Relaxed crystal structures

KMnAsO4 (R-3), relaxed in r2SCAN:
{"group": "R-3", "cell": {"a": 5.147, "c": 28.886}, "sites": [["Mn", "6c", 0, 0, 0.3367], ["As", "6c", 0, 0, 0.063], ["K", "6c", 0, 0, 0.2115], ["O", "6c", 0, 0, 0.1208], ["O", "18f", 0.3185, 0.0106, 0.0432]]}

Ca4MnO5 (R-3m), relaxed in r2SCAN:
{"group": "R-3m", "cell": {"a": 3.347, "c": 81.104}, "sites": [["Mn", "6c", 0, 0, 0.3477], ["Ca", "6c", 0, 0, 0.0463], ["Ca", "6c", 0, 0, 0.2526], ["Ca", "6c", 0, 0, 0.4484], ["Ca", "6c", 0, 0, 0.1495], ["O", "3a", 0, 0, 0], ["O", "6c", 0, 0, 0.3039], ["O", "6c", 0, 0, 0.3969], ["O", "6c", 0, 0, 0.0979], ["O", "6c", 0, 0, 0.2011], ["O", "3b", 0, 0, 0.5]]}

K2Lu2MnO5 (R3m), relaxed in r2SCAN:
{"group": "R3m", "cell": {"a": 3.365, "c": 90.277}, "sites": [["Mn", "3a", 0, 0, 0.0225], ["Mn", "3a", 0, 0, 0.3851], ["K", "3a", 0, 0, 0.7483], ["K", "3a", 0, 0, 0.4834], ["K", "3a", 0, 0, 0.2186], ["K", "3a", 0, 0, 0.9538], ["Lu", "3a", 0, 0, 0.1159], ["Lu", "3a", 0, 0, 0.851], ["Lu", "3a", 0, 0, 0.5862], ["Lu", "3a", 0, 0, 0.3214], ["O", "3a", 0, 0, 0], ["O", "3a", 0, 0, 0.3627], ["O", "3a", 0, 0, 0.06], ["O", "3a", 0, 0, 0.4365], ["O", "3a", 0, 0, 0.7951], ["O", "3a", 0, 0, 0.1717], ["O", "3a", 0, 0, 0.5303], ["O", "3a", 0, 0, 0.9069], ["O", "3a", 0, 0, 0.2655], ["O", "3a", 0, 0, 0.6421]]}

K2La2MnO5 (R3m), relaxed in r2SCAN:
{"group": "R3m", "cell": {"a": 3.675, "c": 89.634}, "sites": [["Mn", "3a", 0, 0, 0.0223], ["Mn", "3a", 0, 0, 0.3816], ["K", "3a", 0, 0, 0.7431], ["K", "3a", 0, 0, 0.4797], ["K", "3a", 0, 0, 0.2163], ["K", "3a", 0, 0, 0.9529], ["La", "3a", 0, 0, 0.1113], ["La", "3a", 0, 0, 0.8479], ["La", "3a", 0, 0, 0.5844], ["La", "3a", 0, 0, 0.3211], ["O", "3a", 0, 0, 0.0001], ["O", "3a", 0, 0, 0.3596], ["O", "3a", 0, 0, 0.0545], ["O", "3a", 0, 0, 0.4308], ["O", "3a", 0, 0, 0.7914], ["O", "3a", 0, 0, 0.1674], ["O", "3a", 0, 0, 0.528], ["O", "3a", 0, 0, 0.904], ["O", "3a", 0, 0, 0.2645], ["O", "3a", 0, 0, 0.6406]]}

K2Lu2MnO5 (P3m1), relaxed in r2SCAN:
{"group": "P3m1", "cell": {"a": 3.361, "c": 30.138}, "sites": [["Mn", "1a", 0, 0, 0.0667], ["Mn", "1b", "1/3", "2/3", 0.1544], ["K", "1c", "2/3", "1/3", 0.2441], ["K", "1a", 0, 0, 0.4496], ["K", "1c", "2/3", "1/3", 0.6552], ["K", "1a", 0, 0, 0.8607], ["Lu", "1b", "1/3", "2/3", 0.3469], ["Lu", "1b", "1/3", "2/3", 0.5524], ["Lu", "1b", "1/3", "2/3", 0.7579], ["Lu", "1b", "1/3", "2/3", 0.9635], ["O", "1a", 0, 0, -0.0006], ["O", "1b", "1/3", "2/3", 0.0874], ["O", "1a", 0, 0, 0.1793], ["O", "1a", 0, 0, 0.3089], ["O", "1c", "2/3", "1/3", 0.3847], ["O", "1c", "2/3", "1/3", 0.5145], ["O", "1a", 0, 0, 0.5903], ["O", "1a", 0, 0, 0.72], ["O", "1c", "2/3", "1/3", 0.7958], ["O", "1c", "2/3", "1/3", 0.9255]]}

K2Lu2MnO5 (R3m), relaxed in r2SCAN:
{"group": "R3m", "cell": {"a": 3.35, "c": 91.588}, "sites": [["Mn", "3a", 0, 0, 0.0222], ["Mn", "3a", 0, 0, 0.7179], ["K", "3a", 0, 0, 0.4141], ["K", "3a", 0, 0, 0.1494], ["K", "3a", 0, 0, 0.8846], ["K", "3a", 0, 0, 0.6199], ["Lu", "3a", 0, 0, 0.449], ["Lu", "3a", 0, 0, 0.1843], ["Lu", "3a", 0, 0, 0.9195], ["Lu", "3a", 0, 0, 0.6548], ["O", "3a", 0, 0, 0.0002], ["O", "3a", 0, 0, 0.696], ["O", "3a", 0, 0, 0.0598], ["O", "3a", 0, 0, 0.1032], ["O", "3a", 0, 0, 0.795], ["O", "3a", 0, 0, 0.8384], ["O", "3a", 0, 0, 0.5303], ["O", "3a", 0, 0, 0.5737], ["O", "3a", 0, 0, 0.2655], ["O", "3a", 0, 0, 0.309]]}
